Relaxed point defects in Li2Mg2HfO5 (C2/m)

Each is one defect in a periodic cell, named by the atoms that it adds and removes. Nearby atoms may have rearranged, and its site needn't be the most stable one. Unless it was free, the lattice is the bulk crystal's, which may come from another functional.

One O vacancy (Hf10Li20Mg20O49), relaxed in r2SCAN:
99
Lattice="-9.3261 2.0902 4.6159 9.0243 -6.2706 -14.453 4.8895 -8.3608 5.0698" pbc="T T T"
Mg 8.075 -6.259 -11.563
O 8.267 -8.351 -11.409
O 6.243 -6.269 -10.694
Hf 4.436 -6.27 -9.685
O 4.446 -4.182 -9.678
O 9.166 -10.449 -9.542
Hf 9.176 -8.361 -9.535
O 2.627 -6.268 -8.682
Li 2.495 -4.177 -8.742
Li 7.218 -10.443 -8.629
Li 7.248 -6.279 -8.552
O 7.369 -8.363 -8.527
Li 11.915 -12.54 -8.441
O 0.598 -4.174 -7.974
Mg 0.794 -6.263 -7.817
O 5.344 -6.281 -7.811
O 10.071 -12.538 -7.672
Mg 5.537 -8.372 -7.657
Mg 3.492 -6.278 -6.788
Mg 8.227 -12.536 -6.649
O 3.688 -8.367 -6.63
Mg 8.233 -8.37 -6.64
O 3.688 -4.187 -6.632
O 8.431 -10.454 -6.478
Li 1.791 -8.364 -5.862
O 1.659 -6.273 -5.922
O 6.392 -12.508 -5.762
O 6.395 -8.394 -5.76
Li 1.808 -4.188 -5.82
Li 6.586 -10.452 -5.709
O -0.138 -4.182 -4.896
Hf -0.144 -2.092 -4.898
Hf 4.585 -12.495 -4.768
Hf 4.59 -8.407 -4.766
O 4.596 -6.281 -4.757
O -1.956 -2.093 -3.901
O 2.783 -8.394 -3.772
Li 2.671 -6.279 -3.795
O 2.778 -4.182 -3.766
Li 2.648 -2.087 -3.822
Li 7.393 -8.374 -3.657
O 7.541 -10.457 -3.594
O 0.763 -6.282 -3.044
Mg -3.786 -2.098 -3.033
O 0.763 -2.084 -3.023
Mg 0.948 -8.366 -2.886
O 5.491 -8.376 -2.9
Mg 0.947 -4.188 -2.891
Mg 5.707 -10.458 -2.709
Mg -1.091 -2.083 -2.009
Mg 3.645 -8.382 -1.877
O -0.913 -4.189 -1.876
Mg 3.64 -4.173 -1.876
O 3.833 -10.458 -1.683
Mg 8.392 -10.458 -1.711
O 3.824 -6.277 -1.744
Li -2.802 -4.19 -1.074
O -2.922 -2.089 -1.141
O 1.82 -8.367 -0.996
O 1.809 -4.178 -1.001
Li 1.958 -10.459 -0.906
Li 1.94 -6.274 -0.946
O 6.56 -10.456 -0.828
Hf -4.734 -2.096 -0.147
Hf 0.013 -8.365 0.011
O 0.004 -6.271 0.004
Hf -0.005 -4.175 -0.004
O -0.008 -2.08 -0.01
Hf 4.731 -6.269 0.13
O 4.739 -8.361 0.151
Li -1.937 -2.081 0.923
O -1.816 -4.181 0.99
O -1.807 0.033 0.992
Li 2.797 -8.362 1.084
O 2.917 -6.266 1.131
Li 2.78 -4.173 1.053
O -3.826 -2.081 1.725
O 0.921 -8.363 1.882
Mg -3.648 -4.187 1.857
O 0.9 -4.173 1.865
Mg -3.646 0.01 1.873
Mg 1.086 -6.264 2.014
Mg -0.953 -4.173 2.882
O -5.502 0.011 2.893
O -0.77 -6.269 3.037
Mg 3.77 -6.264 3.011
O 3.986 -8.345 3.203
Li -7.409 0.009 3.644
O -2.782 -4.178 3.75
Li -2.646 -6.269 3.834
Li -2.661 -2.082 3.784
O 1.936 -6.264 3.897
Li 2.084 -8.347 3.959
O -4.601 -2.088 4.745
O 0.147 -8.36 4.914
Hf 0.138 -6.266 4.907
O -1.669 -6.264 5.914
O -3.682 -4.174 6.602
Mg -3.494 -6.25 6.795
